Relaxed crystal structures

NaInS2 (Pna21), relaxed in r2SCAN:
{"group": "Pna2_1", "cell": {"a": 7.073, "b": 9.028, "c": 6.732}, "sites": [["Na", "4a", 0.0785, 0.1209, 0], ["In", "4a", 0.0695, 0.6265, 0.0123], ["S", "4a", 0.0524, 0.6085, 0.3789], ["S", "4a", 0.0947, 0.1448, 0.4093]]}
